Relaxed structures: I41/amd Zr9S2(101) on P-3m1 CaMg2As2(0001)

2 cells of Zr9S2(101) on 12 of CaMg2As2(0001), with [11-1] along [5-4-10]; the film is strained by −2.5% and −4.9% in the plane and +3.4% along its normal. The learned potential PET-MAD placed the film on the substrate, for up to three pairs of terminations. DFT then relaxed up to 6 Å on each side of the interface, with the rest of the substrate held and the rest of the film rigid, and the same atoms of each slab alone.

The interface (72 As, 36 Ca, 72 Mg, 32 S and 144 Zr atoms), relaxed in r2SCAN+rVV10:
356
Lattice="-2.1677 11.2638 0 -17.3418 0 0 0 0 51.2" pbc="T T F"
Mg -15.177 1.256 6.674
Mg -10.841 1.256 6.674
Mg -6.506 1.256 6.674
Mg -2.17 1.256 6.674
Mg -17.345 5.011 6.674
Mg -13.009 5.011 6.674
Mg -8.674 5.011 6.674
Mg -4.338 5.011 6.674
Mg -15.177 8.765 6.674
Mg -10.841 8.765 6.674
Mg -6.506 8.765 6.674
Mg -2.171 8.765 6.674
As -17.344 2.506 7.293
As -13.008 2.506 7.293
As -8.673 2.506 7.293
As -4.337 2.506 7.293
As -15.176 6.261 7.293
As -10.84 6.261 7.293
As -6.505 6.261 7.293
As -2.17 6.261 7.293
As -17.344 10.015 7.293
As -13.008 10.015 7.293
As -8.673 10.015 7.293
As -4.337 10.015 7.293
Ca -17.338 0.004 9.127
Ca -13.003 0.004 9.127
Ca -8.667 0.004 9.127
Ca -4.332 0.004 9.127
Ca -15.17 3.759 9.127
Ca -10.835 3.759 9.127
Ca -6.5 3.759 9.127
Ca -2.164 3.759 9.127
Ca -17.338 7.513 9.127
Ca -13.003 7.513 9.127
Ca -8.667 7.513 9.127
Ca -4.332 7.513 9.127
As -15.174 1.251 10.874
As -10.838 1.251 10.874
As -6.503 1.251 10.874
As -2.167 1.251 10.874
As -17.341 5.006 10.874
As -13.006 5.006 10.874
As -8.671 5.006 10.874
As -4.335 5.006 10.874
As -15.174 8.76 10.874
As -10.838 8.76 10.874
As -6.503 8.76 10.874
As -2.167 8.76 10.874
Mg -17.342 2.503 11.693
Mg -13.006 2.503 11.693
Mg -8.671 2.503 11.693
Mg -4.335 2.503 11.693
Mg -15.174 6.258 11.693
Mg -10.839 6.258 11.693
Mg -6.503 6.258 11.693
Mg -2.168 6.258 11.693
Mg -17.342 10.012 11.693
Mg -13.006 10.012 11.693
Mg -8.671 10.012 11.693
Mg -4.335 10.012 11.693
Mg -15.174 1.252 13.595
Mg -10.839 1.252 13.595
Mg -6.503 1.252 13.595
Mg -2.168 1.252 13.595
Mg -17.342 5.006 13.595
Mg -13.006 5.006 13.595
Mg -8.671 5.006 13.595
Mg -4.335 5.006 13.595
Mg -15.174 8.761 13.595
Mg -10.839 8.761 13.595
Mg -6.503 8.761 13.595
Mg -2.168 8.761 13.595
As -17.342 2.503 14.414
As -13.006 2.503 14.414
As -8.671 2.503 14.414
As -4.335 2.503 14.414
As -15.174 6.258 14.414
As -10.839 6.258 14.414
As -6.503 6.258 14.414
As -2.168 6.258 14.414
As -17.342 10.012 14.414
As -13.006 10.012 14.414
As -8.671 10.012 14.414
As -4.335 10.012 14.414
Ca -13.006 0 16.194
Ca -8.671 0 16.194
Ca -4.335 0 16.194
Ca 0 0 16.194
Ca -15.174 3.755 16.194
Ca -10.839 3.755 16.194
Ca -6.503 3.755 16.194
Ca -2.168 3.755 16.194
Ca -17.342 7.509 16.194
Ca -13.006 7.509 16.194
Ca -8.671 7.509 16.194
Ca -4.335 7.509 16.194
As -15.174 1.252 17.974
As -10.839 1.252 17.974
As -6.503 1.252 17.974
As -2.168 1.252 17.974
As -17.342 5.006 17.974
As -13.006 5.006 17.974
As -8.671 5.006 17.974
As -4.335 5.006 17.974
As -15.174 8.761 17.974
As -10.839 8.761 17.974
As -6.503 8.761 17.974
As -2.168 8.761 17.974
Mg -17.342 2.503 18.792
Mg -13.006 2.503 18.792
Mg -8.671 2.503 18.792
Mg -4.335 2.503 18.792
Mg -15.174 6.258 18.792
Mg -10.839 6.258 18.792
Mg -6.503 6.258 18.792
Mg -2.168 6.258 18.792
Mg -17.342 10.012 18.792
Mg -13.006 10.012 18.792
Mg -8.671 10.012 18.792
Mg -4.335 10.012 18.792
Mg -15.174 1.252 20.694
Mg -10.839 1.252 20.694
Mg -6.503 1.252 20.694
Mg -2.168 1.252 20.694
Mg -17.342 5.006 20.694
Mg -13.006 5.006 20.694
Mg -8.671 5.006 20.694
Mg -4.335 5.006 20.694
Mg -15.174 8.761 20.694
Mg -10.839 8.761 20.694
Mg -6.503 8.761 20.694
Mg -2.168 8.761 20.694
As -17.329 2.506 21.476
As -13.012 2.491 21.535
As -4.35 2.508 21.452
As -15.154 6.239 21.469
As -10.826 6.282 21.539
As -6.534 6.264 21.498
As -2.182 6.253 21.501
As -17.324 10.039 21.484
As -12.992 9.996 21.509
As -4.34 10.034 21.503
As -8.68 10.002 21.565
As -8.669 2.494 21.663
Ca -2.201 3.679 23.073
Ca -4.464 7.515 23.136
Ca -4.335 0.13 23.238
Ca -6.328 3.885 23.25
Ca -17.21 7.521 23.166
Ca -17.191 0.185 23.318
Ca -15.221 3.722 23.324
Ca -11.008 3.912 23.307
Ca -13.002 7.447 23.346
Ca -15.124 11.206 23.28
Ca -10.893 10.949 23.356
Ca -8.745 7.499 23.584
As -2.045 8.812 24.641
Mg -8.621 2.5 24.702
As -17.412 4.999 24.856
As -15.056 8.716 24.855
As -2.195 1.305 24.951
As -13.131 4.99 25.011
As -6.425 8.807 25.007
Mg -2.369 6.326 25.145
As -10.754 1.153 25.2
As -4.41 4.816 25.163
Mg -4.168 10.048 25.211
As -6.344 1.532 25.273
As -8.74 4.955 25.293
As -15.272 1.226 25.55
Mg -8.27 10.369 25.78
Mg -13.001 2.379 25.867
Mg -15.385 6.272 25.893
As -10.545 8.892 25.92
Mg -17.236 9.81 25.889
Mg -6.475 6.398 26.124
Mg -1.794 3.561 26.163
Mg -14.251 10.451 26.626
Zr -8.557 0.449 27.001
Mg -3.941 2.061 27.237
Zr -10.186 3.194 27.217
Zr -16.179 3.348 27.32
Zr -6.957 3.446 27.298
Zr -10.32 6.293 27.339
Mg -13.606 7.83 27.435
Zr -2.465 8.539 27.357
Zr -1.04 0.704 27.485
Zr -18.029 6.086 27.472
Zr -13.004 4.807 27.656
Zr -5.509 9.783 27.733
Zr -3.809 5.486 27.826
Zr -8.454 8.708 28.025
Zr -14.335 0.672 28.458
S -12.428 2.476 28.718
Zr -16.977 8.658 28.701
Zr -5.918 0.449 28.841
Zr -11.292 9.246 28.782
S -18.685 10.602 28.77
Zr -10.886 0.501 28.908
S -8.787 4.637 28.901
Zr -1.548 3.655 29.025
Zr -15.617 5.949 29.005
S -4.37 7.779 29.041
Zr -6.612 6.174 29.166
Zr -8.568 1.811 29.86
Zr -5.076 3.603 29.916
Zr -14.646 9.576 29.887
Zr -2.884 0.881 30.041
Zr -16.875 1.595 30.028
Zr -14.36 3.49 30.086
Zr -12.693 6.562 30.095
Zr -9.405 7.002 30.121
Zr -10.983 4.035 30.183
Zr -1.718 6.904 30.191
Zr -6.521 9.086 30.237
Zr -3.235 9.782 30.269
Zr -9.433 10.162 31.132
Zr -12.432 1.427 31.349
Zr -17.087 4.585 31.291
Zr -17.691 10.368 31.318
S -11.235 8.256 31.438
S -1.423 2.525 31.497
Zr -8.039 4.595 31.461
S -14.664 5.664 31.52
Zr -4.688 7.026 31.49
S -7.034 11.249 31.467
Zr -16.313 7.594 31.681
Zr -12.391 10.492 31.708
Zr -6.484 1.848 31.823
Zr -2.764 4.668 31.776
Zr -7.548 7.453 32.513
Zr -15.13 1.842 32.571
Zr -0.749 0.353 32.846
Zr -12.808 4.288 32.822
Zr -10.55 5.976 32.837
Zr -3.659 1.977 32.885
Zr -13.413 7.665 32.884
Zr -5.183 9.947 32.891
Zr -5.498 4.608 33.036
Zr -15.253 10.24 33.036
Zr -10.115 2.919 33.288
Zr -2.528 8.551 33.288
S -11.06 0.547 33.724
S -7.593 3.126 33.706
S -3.473 6.179 33.724
S -17.348 8.758 33.706
Zr -8.417 0.573 33.825
Zr -18.171 6.204 33.825
Zr -0.599 3.074 34.002
Zr -15.388 4.979 33.991
Zr -10.354 8.706 34.002
Zr -7.801 10.611 33.991
Zr -13.03 1.773 34.649
Zr -8.115 5.406 34.647
Zr -5.443 7.405 34.649
Zr -17.87 11.038 34.647
Zr -5.759 2.198 35.305
Zr -3.207 4.111 35.296
Zr -15.514 7.83 35.305
Zr -12.962 9.743 35.296
Zr -2.974 0.978 35.47
Zr -12.729 6.609 35.47
S -0.334 1.003 35.572
S -13.55 4.054 35.587
S -10.089 6.635 35.572
S -5.963 9.686 35.587
Zr -11.029 4.261 36.002
Zr -3.442 9.893 36.002
Zr -15.648 2.571 36.26
Zr -8.061 8.203 36.26
Zr -10.588 1.201 36.438
Zr -8.368 2.865 36.433
Zr -17.472 5.184 36.414
Zr -3.001 6.833 36.438
Zr -18.123 8.497 36.433
Zr -9.885 10.816 36.414
Zr -6.06 5.397 36.814
Zr -15.814 11.029 36.814
Zr -1.123 2.427 37.532
Zr -10.878 8.059 37.532
Zr -14.622 5.263 37.554
Zr -7.035 10.895 37.554
S -6.501 1.523 37.807
S -2.351 4.603 37.803
S -16.256 7.155 37.807
S -12.106 10.235 37.803
Zr -16.493 0.095 37.904
Zr -13.054 2.589 37.896
Zr -8.906 5.727 37.904
Zr -5.467 8.221 37.896
Zr -4.128 2.64 38.132
Zr -13.883 8.272 38.132
Zr -2.444 0.268 39.059
Zr -10.211 3.08 39.098
Zr -6.923 3.647 39.141
Zr -12.198 5.9 39.059
Zr -2.624 8.712 39.098
Zr -16.678 9.279 39.141
Zr -11.766 0.045 39.173
Zr -8.477 0.619 39.22
Zr -16.242 3.422 39.25
Zr -4.179 5.677 39.173
Zr -18.232 6.251 39.22
Zr -8.655 9.054 39.25
Zr -14.555 1.042 40.301
Zr -6.968 6.673 40.301
Zr -5.584 1.137 40.374
Zr -2.277 3.593 40.386
Zr -15.339 6.769 40.374
Zr -12.032 9.225 40.386
S -12.187 2.166 40.529
S -8.742 4.729 40.535
S -4.6 7.798 40.529
S -18.497 10.361 40.535
Zr -17.552 1.292 40.829
Zr -13.855 4.036 40.8
Zr -9.965 6.924 40.829
Zr -6.268 9.668 40.8
Zr -5.051 3.913 41.557
Zr -14.806 9.545 41.557
Zr -10.36 0.798 41.884
Zr -8.06 2.498 41.869
Zr -10.979 4.167 41.911
Zr -2.773 6.43 41.884
Zr -17.815 8.13 41.869
Zr -3.392 9.799 41.911
Zr -17.399 5.036 42.042
Zr -9.812 10.668 42.042
Zr -3.059 1.131 42.059
Zr -12.814 6.763 42.059
S -14.944 5.347 42.635
S -7.357 10.979 42.635
S -1.093 2.758 42.675
S -10.847 8.39 42.675
Zr -15.738 2.706 43.008
Zr -8.152 8.338 43.008
Zr -12.909 1.713 43.056
Zr -8.057 5.242 43.059
Zr -5.322 7.345 43.056
Zr -17.812 10.874 43.059
Zr -5.659 1.953 43.673
Zr -3.038 3.979 43.664
Zr -15.413 7.585 43.673
Zr -12.793 9.611 43.664
Zr -0.861 0.661 44.12
Zr -13.109 4.485 44.136
Zr -10.616 6.292 44.12
Zr -5.522 10.117 44.136
Zr -10.247 3.113 44.497
Zr -2.66 8.745 44.497
S -11.032 0.674 44.607
Zr -8.479 0.678 44.55
S -7.708 3.116 44.591
Zr -18.233 6.31 44.55
S -3.445 6.306 44.607
S -17.463 8.748 44.591

The strained slab of I41/amd Zr9S2(101) alone (32 S and 144 Zr atoms), relaxed in r2SCAN+rVV10:
176
Lattice="-2.1677 11.2638 0 -17.3418 0 0 0 0 30.72" pbc="T T F"
Zr -10.113 3.029 6.784
Zr -2.524 8.661 6.784
Zr -8.339 0.355 6.891
Zr -18.095 5.995 6.883
Zr -1.052 0.687 7.034
Zr -10.811 6.318 7.034
Zr -12.842 4.295 7.126
Zr -5.253 9.926 7.126
Zr -11.341 0 7.4
Zr -3.75 5.631 7.399
Zr -16.249 3.56 7.501
Zr -8.663 9.196 7.501
Zr -7.341 3.042 8.005
Zr -17.088 8.681 7.989
S -8.818 5.08 8.075
S -18.573 10.711 8.081
Zr -5.551 0.605 8.266
Zr -15.315 6.233 8.271
Zr -14.133 0.722 8.352
Zr -1.785 3.593 8.375
Zr -6.542 6.348 8.353
Zr -11.547 9.22 8.375
S -11.885 2.252 8.474
S -4.294 7.882 8.474
Zr -2.803 0.86 9.529
Zr -16.931 1.567 9.458
Zr -14.059 3.574 9.505
Zr -4.916 3.88 9.48
Zr -12.559 6.492 9.531
Zr -9.342 7.199 9.455
Zr -6.471 9.204 9.504
Zr -14.674 9.514 9.481
Zr -9.369 1.38 9.554
Zr -1.773 7.013 9.554
Zr -10.749 4.21 9.675
Zr -3.161 9.841 9.677
Zr -17.034 4.628 10.488
Zr -9.447 10.26 10.48
Zr -7.958 4.763 10.744
Zr -17.712 10.394 10.743
S -4.903 0.084 10.888
Zr -12.296 1.454 10.861
S -1.396 2.605 10.937
S -14.658 5.717 10.891
Zr -4.706 7.085 10.861
S -11.149 8.237 10.934
Zr -6.61 1.975 11.057
Zr -16.362 7.609 11.056
Zr -2.676 4.765 11.211
Zr -12.43 10.398 11.211
Zr -15.103 1.905 11.931
Zr -7.514 7.536 11.931
Zr -0.745 0.39 12.279
Zr -3.683 2.056 12.272
Zr -12.787 4.365 12.291
Zr -10.499 6.022 12.279
Zr -13.436 7.689 12.272
Zr -5.201 9.996 12.291
Zr -5.489 4.659 12.441
Zr -15.244 10.291 12.441
Zr -10.106 2.97 12.693
Zr -2.519 8.602 12.693
S -11.051 0.598 13.129
S -7.584 3.177 13.111
S -3.464 6.23 13.129
S -17.339 8.809 13.111
Zr -8.408 0.623 13.231
Zr -18.163 6.255 13.231
Zr -17.933 3.125 13.407
Zr -15.379 5.029 13.396
Zr -10.345 8.757 13.407
Zr -7.792 10.661 13.396
Zr -13.021 1.824 14.055
Zr -8.106 5.457 14.053
Zr -5.435 7.456 14.055
Zr -17.861 11.089 14.053
Zr -5.751 2.249 14.71
Zr -3.199 4.162 14.702
Zr -15.505 7.881 14.71
Zr -12.953 9.794 14.702
Zr -2.966 1.028 14.875
Zr -12.72 6.66 14.875
S -0.326 1.054 14.978
S -13.542 4.105 14.993
S -10.08 6.685 14.978
S -5.955 9.737 14.993
Zr -11.02 4.312 15.407
Zr -3.433 9.944 15.407
Zr -15.64 2.622 15.666
Zr -8.053 8.254 15.666
Zr -10.579 1.252 15.843
Zr -8.36 2.916 15.838
Zr -17.464 5.235 15.82
Zr -2.992 6.884 15.843
Zr -18.115 8.548 15.838
Zr -9.877 10.867 15.82
Zr -6.051 5.448 16.219
Zr -15.806 11.08 16.219
Zr -1.115 2.478 16.937
Zr -10.869 8.11 16.937
Zr -14.614 5.314 16.959
Zr -7.027 10.946 16.959
S -6.492 1.574 17.212
S -2.343 4.654 17.209
S -16.247 7.206 17.212
S -12.097 10.286 17.209
Zr -16.484 0.146 17.309
Zr -13.045 2.64 17.302
Zr -8.897 5.777 17.309
Zr -5.458 8.272 17.302
Zr -4.119 2.691 17.537
Zr -13.874 8.323 17.537
Zr -2.435 0.319 18.464
Zr -10.202 3.131 18.503
Zr -6.914 3.698 18.546
Zr -12.19 5.951 18.464
Zr -2.615 8.763 18.503
Zr -16.669 9.33 18.546
Zr -11.758 0.096 18.578
Zr -8.469 0.67 18.625
Zr -4.17 5.728 18.578
Zr -18.224 6.301 18.625
Zr -16.234 3.473 18.655
Zr -8.647 9.105 18.655
Zr -14.546 1.093 19.706
Zr -6.959 6.724 19.706
Zr -5.576 1.188 19.78
Zr -2.269 3.644 19.791
Zr -15.33 6.82 19.78
Zr -12.024 9.275 19.791
S -12.178 2.217 19.934
S -8.733 4.78 19.94
S -4.591 7.848 19.934
S -18.488 10.412 19.94
Zr -17.544 1.343 20.235
Zr -13.846 4.087 20.205
Zr -9.957 6.974 20.235
Zr -6.259 9.719 20.205
Zr -5.042 3.964 20.963
Zr -14.797 9.596 20.963
Zr -10.352 0.849 21.29
Zr -8.051 2.549 21.274
Zr -10.97 4.218 21.316
Zr -2.765 6.481 21.29
Zr -17.806 8.181 21.274
Zr -3.383 9.85 21.316
Zr -17.39 5.087 21.447
Zr -9.803 10.719 21.447
Zr -3.051 1.182 21.465
Zr -12.805 6.814 21.465
S -14.935 5.397 22.041
S -7.348 11.029 22.041
S -1.084 2.809 22.081
S -10.839 8.441 22.081
Zr -15.73 2.757 22.413
Zr -8.143 8.389 22.413
Zr -12.9 1.764 22.461
Zr -8.049 5.293 22.464
Zr -5.313 7.396 22.461
Zr -17.803 10.925 22.464
Zr -5.65 2.004 23.079
Zr -3.03 4.03 23.07
Zr -15.405 7.636 23.079
Zr -12.784 9.662 23.07
Zr -0.852 0.711 23.526
Zr -13.1 4.536 23.542
Zr -10.607 6.343 23.526
Zr -5.513 10.168 23.542
Zr -10.239 3.164 23.902
Zr -2.652 8.796 23.902
S -11.023 0.725 24.013
Zr -8.47 0.729 23.956
S -7.699 3.167 23.996
Zr -18.224 6.361 23.956
S -3.436 6.357 24.013
S -17.454 8.799 23.996

The interface (72 As, 36 Ca, 72 Mg, 32 S and 144 Zr atoms), relaxed in r2SCAN+rVV10:
356
Lattice="-2.1677 11.2638 0 -17.3418 0 0 0 0 51.2" pbc="T T F"
Mg -15.177 1.256 6.572
Mg -10.841 1.256 6.572
Mg -6.506 1.256 6.572
Mg -2.17 1.256 6.572
Mg -17.345 5.011 6.572
Mg -13.009 5.011 6.572
Mg -8.674 5.011 6.572
Mg -4.338 5.011 6.572
Mg -15.177 8.765 6.572
Mg -10.841 8.765 6.572
Mg -6.506 8.765 6.572
Mg -2.171 8.765 6.572
As -17.344 2.506 7.191
As -13.008 2.506 7.191
As -8.673 2.506 7.191
As -4.337 2.506 7.191
As -15.176 6.261 7.191
As -10.84 6.261 7.191
As -6.505 6.261 7.191
As -2.17 6.261 7.191
As -17.344 10.015 7.191
As -13.008 10.015 7.191
As -8.673 10.015 7.191
As -4.337 10.015 7.191
Ca -17.338 0.004 9.026
Ca -13.003 0.004 9.026
Ca -8.667 0.004 9.026
Ca -4.332 0.004 9.026
Ca -15.17 3.759 9.026
Ca -10.835 3.759 9.026
Ca -6.5 3.759 9.026
Ca -2.164 3.759 9.026
Ca -17.338 7.513 9.026
Ca -13.003 7.513 9.026
Ca -8.667 7.513 9.026
Ca -4.332 7.513 9.026
As -15.174 1.251 10.773
As -10.838 1.251 10.773
As -6.503 1.251 10.773
As -2.167 1.251 10.773
As -17.341 5.006 10.773
As -13.006 5.006 10.773
As -8.671 5.006 10.773
As -4.335 5.006 10.773
As -15.174 8.76 10.773
As -10.838 8.76 10.773
As -6.503 8.76 10.773
As -2.167 8.76 10.773
Mg -17.342 2.503 11.592
Mg -13.006 2.503 11.592
Mg -8.671 2.503 11.592
Mg -4.335 2.503 11.592
Mg -15.174 6.258 11.592
Mg -10.839 6.258 11.592
Mg -6.503 6.258 11.592
Mg -2.168 6.258 11.592
Mg -17.342 10.012 11.592
Mg -13.006 10.012 11.592
Mg -8.671 10.012 11.592
Mg -4.335 10.012 11.592
Mg -15.174 1.252 13.494
Mg -10.839 1.252 13.494
Mg -6.503 1.252 13.494
Mg -2.168 1.252 13.494
Mg -17.342 5.006 13.494
Mg -13.006 5.006 13.494
Mg -8.671 5.006 13.494
Mg -4.335 5.006 13.494
Mg -15.174 8.761 13.494
Mg -10.839 8.761 13.494
Mg -6.503 8.761 13.494
Mg -2.168 8.761 13.494
As -17.342 2.503 14.312
As -13.006 2.503 14.312
As -8.671 2.503 14.312
As -4.335 2.503 14.312
As -15.174 6.258 14.312
As -10.839 6.258 14.312
As -6.503 6.258 14.312
As -2.168 6.258 14.312
As -17.342 10.012 14.312
As -13.006 10.012 14.312
As -8.671 10.012 14.312
As -4.335 10.012 14.312
Ca -13.006 0 16.092
Ca -8.671 0 16.092
Ca -4.335 0 16.092
Ca 0 0 16.092
Ca -15.174 3.755 16.092
Ca -10.839 3.755 16.092
Ca -6.503 3.755 16.092
Ca -2.168 3.755 16.092
Ca -17.342 7.509 16.092
Ca -13.006 7.509 16.092
Ca -8.671 7.509 16.092
Ca -4.335 7.509 16.092
As -15.174 1.252 17.872
As -10.839 1.252 17.872
As -6.503 1.252 17.872
As -2.168 1.252 17.872
As -17.342 5.006 17.872
As -13.006 5.006 17.872
As -8.671 5.006 17.872
As -4.335 5.006 17.872
As -15.174 8.761 17.872
As -10.839 8.761 17.872
As -6.503 8.761 17.872
As -2.168 8.761 17.872
Mg -17.342 2.503 18.691
Mg -13.006 2.503 18.691
Mg -8.671 2.503 18.691
Mg -4.335 2.503 18.691
Mg -15.174 6.258 18.691
Mg -10.839 6.258 18.691
Mg -6.503 6.258 18.691
Mg -2.168 6.258 18.691
Mg -17.342 10.012 18.691
Mg -13.006 10.012 18.691
Mg -8.671 10.012 18.691
Mg -4.335 10.012 18.691
Mg -15.174 1.252 20.593
Mg -10.839 1.252 20.593
Mg -6.503 1.252 20.593
Mg -2.168 1.252 20.593
Mg -17.342 5.006 20.593
Mg -13.006 5.006 20.593
Mg -8.671 5.006 20.593
Mg -4.335 5.006 20.593
Mg -15.174 8.761 20.593
Mg -10.839 8.761 20.593
Mg -6.503 8.761 20.593
Mg -2.168 8.761 20.593
As -17.357 2.506 21.392
As -13.032 2.513 21.383
As -8.673 2.486 21.412
As -4.319 2.488 21.406
As -15.17 6.263 21.418
As -6.527 6.267 21.386
As -2.136 6.277 21.362
As -17.359 10.005 21.404
As -12.995 9.962 21.393
As -10.85 6.275 21.463
As -8.662 10.011 21.472
As -4.337 10.057 21.52
Ca -4.343 7.467 22.96
Ca -15.169 11.173 22.966
Ca -17.222 0.116 23.141
Ca -15.215 3.791 23.084
Ca -2.137 3.832 23.09
Ca -4.407 0.151 23.195
Ca -6.485 3.677 23.163
Ca -10.946 3.798 23.194
Ca -13.084 7.432 23.321
Ca -17.237 7.462 23.305
Ca -10.863 11.154 23.251
Ca -8.741 7.479 23.397
As -4.257 5.133 24.445
As -11.103 1.04 24.53
As -8.537 4.787 24.861
As -17.44 4.955 24.944
As -1.957 8.953 24.928
As -15.408 1.619 25.039
As -6.486 8.6 25.147
As -15.149 8.716 25.087
Mg -4.328 9.862 25.057
As -6.758 1.456 25.317
As -12.821 5.036 25.285
Mg -17.077 10.355 25.357
Mg -9.256 2.268 25.462
Mg -6.319 6.037 25.616
As -10.484 8.96 25.561
Mg -8.227 10.296 25.736
As -2.686 1.028 25.789
Mg -2.36 6.339 25.753
Mg -17.823 2.565 26.09
Mg -12.879 1.929 26.216
Mg -13.127 10.203 26.195
Mg -15.132 4.372 26.264
Mg -3.786 3.7 26.415
Mg -12.03 7.18 26.673
Zr -9.575 5.548 27.233
Zr -2.554 10.873 27.242
Zr -7.653 3.316 27.452
Zr -18.248 8.389 27.529
S -10.345 3.182 27.573
Zr -15.021 7.443 27.592
Zr -5.25 1.484 27.716
Zr -17.569 5.287 27.748
S -17.378 10.789 27.697
Zr -10.155 11.121 27.738
Zr -5.531 10.064 27.823
Zr -8.089 8.138 27.859
S -3.664 8.368 27.9
S -6.894 5.94 27.983
Zr -15.512 2.005 28.133
Zr -12.563 4.357 28.109
Zr -10.453 0.972 28.867
Zr -15.277 10.157 28.942
Zr -2.751 6.249 29.02
Zr -12.494 9.123 29.017
Zr -2.531 3.254 29.064
Zr -5.273 4.31 29.097
S -13.254 6.478 29.221
S -9.859 9.067 29.308
S -3.443 0.749 29.393
S -17.247 3.296 29.356
Zr -15.26 4.912 29.799
Zr -10.764 6.7 29.82
Zr -5.683 7.659 29.89
Zr -7.771 10.566 29.855
Zr -0.976 1.013 29.986
Zr -7.366 1.938 30.029
Zr -17.157 7.502 30.013
Zr -10.243 3.672 30.125
Zr -13.277 2.111 30.234
Zr -7.981 5.356 30.203
Zr -2.808 9.152 30.181
Zr -17.852 10.837 30.185
Zr -14.306 7.673 31.143
Zr -18.108 4.755 31.187
Zr -10.588 10.492 31.188
Zr -4.503 1.988 31.253
S -9.656 1.39 31.404
S -6.166 3.874 31.505
Zr -12.812 4.902 31.491
S -2.013 6.946 31.474
Zr -8.444 8.15 31.486
S -15.95 9.529 31.453
Zr -5.263 10.437 31.531
Zr -16.013 2.475 31.553
Zr -13.599 10.694 31.706
Zr -3.786 4.991 31.795
Zr -9.922 5.515 32.734
Zr -11.909 8.305 32.715
Zr -14.205 0.403 32.782
Zr -11.461 2.432 32.814
Zr -2.08 2.61 32.763
Zr -6.618 6.034 32.782
Zr -3.875 8.064 32.814
Zr -2.333 11.084 32.762
Zr -6.183 0.177 32.891
Zr -8.173 3.006 32.861
Zr -15.938 5.809 32.891
Zr -17.928 8.638 32.861
Zr -14.254 3.44 33.818
Zr -6.667 9.072 33.818
Zr -9.479 0.357 34.051
S -16.031 1.481 34.15
Zr -5.321 3.495 34.055
S -11.878 4.554 34.147
Zr -1.892 5.988 34.051
S -8.444 7.113 34.15
Zr -15.076 9.127 34.055
S -4.291 10.186 34.147
Zr -3.755 0.813 34.397
Zr -17.264 3.656 34.423
Zr -13.509 6.445 34.397
Zr -9.677 9.287 34.423
Zr -12.331 0.687 35.142
Zr -4.744 6.319 35.142
Zr -0.911 0.9 35.544
Zr -10.012 3.216 35.527
Zr -7.792 4.88 35.517
Zr -10.666 6.532 35.544
Zr -2.425 8.848 35.527
Zr -17.547 10.512 35.517
Zr -2.733 3.509 35.693
Zr -12.488 9.141 35.693
Zr -7.35 1.819 35.945
Zr -17.105 7.451 35.945
S -4.828 2.027 36.363
S -18.05 5.079 36.381
S -14.583 7.659 36.363
S -10.463 10.711 36.381
Zr -15.406 5.105 36.483
Zr -7.819 10.737 36.483
Zr -12.623 3.879 36.648
Zr -5.036 9.511 36.648
Zr -15.176 1.974 36.659
Zr -7.589 7.606 36.659
Zr -10.265 0.674 37.306
Zr -5.35 4.307 37.304
Zr -2.678 6.306 37.306
Zr -15.105 9.939 37.304
Zr -2.994 1.098 37.962
Zr -17.784 3.012 37.953
Zr -12.749 6.73 37.962
Zr -10.197 8.644 37.953
Zr -9.964 5.51 38.127
Zr -2.377 11.142 38.127
S -10.786 2.955 38.244
S -7.324 5.535 38.229
S -3.199 8.587 38.244
S -17.079 11.167 38.229
Zr -8.264 3.162 38.659
Zr -18.019 8.793 38.659
Zr -12.883 1.471 38.917
Zr -5.296 7.103 38.917
Zr -7.823 0.101 39.095
Zr -5.604 1.766 39.09
Zr -14.707 4.084 39.071
Zr -17.578 5.733 39.095
Zr -15.358 7.398 39.09
Zr -7.12 9.716 39.071
Zr -3.303 4.306 39.484
Zr -13.057 9.937 39.484
Zr -15.7 1.329 40.174
Zr -11.844 4.164 40.207
Zr -8.113 6.961 40.174
Zr -4.257 9.796 40.207
S -3.741 0.421 40.429
S -16.924 3.52 40.427
S -13.496 6.053 40.429
S -9.337 9.152 40.427
Zr -10.388 1.472 40.613
Zr -6.095 4.677 40.596
Zr -2.801 7.104 40.613
Zr -15.85 10.309 40.596
Zr -1.397 1.607 40.753
Zr -11.152 7.239 40.753
Zr -7.503 2.02 41.709
Zr -17.258 7.652 41.709
Zr -4.201 2.519 41.829
Zr -9.465 4.871 41.776
Zr -15.515 5.229 41.842
Zr -13.956 8.151 41.829
Zr -19.22 10.503 41.776
Zr -7.928 10.861 41.842
Zr -13.393 2.173 41.909
Zr -1.38 4.618 41.868
Zr -5.806 7.805 41.909
Zr -11.135 10.25 41.868
Zr -16.678 2.438 42.989
Zr -4.124 5.425 43.019
Zr -12.57 5.515 42.994
Zr -9.091 8.07 42.989
Zr -13.878 11.057 43.019
Zr -4.983 11.147 42.994
S -6.088 3.693 43.112
S -15.842 9.325 43.112
S -9.469 1.143 43.181
S -1.882 6.775 43.181
Zr -11.142 3.004 43.502
Zr -3.555 8.636 43.502
Zr -14.794 0.281 43.6
Zr -7.207 5.913 43.6
Zr -2.072 2.55 43.884
Zr -11.827 8.182 43.884
Zr -5.376 1.517 44.289
Zr -17.335 5.459 44.306
Zr -15.131 7.149 44.289
Zr -9.748 11.091 44.306
Zr -8.2 3.043 44.48
Zr -17.955 8.675 44.48
Zr -10.011 5.627 44.668
Zr -2.424 11.259 44.668
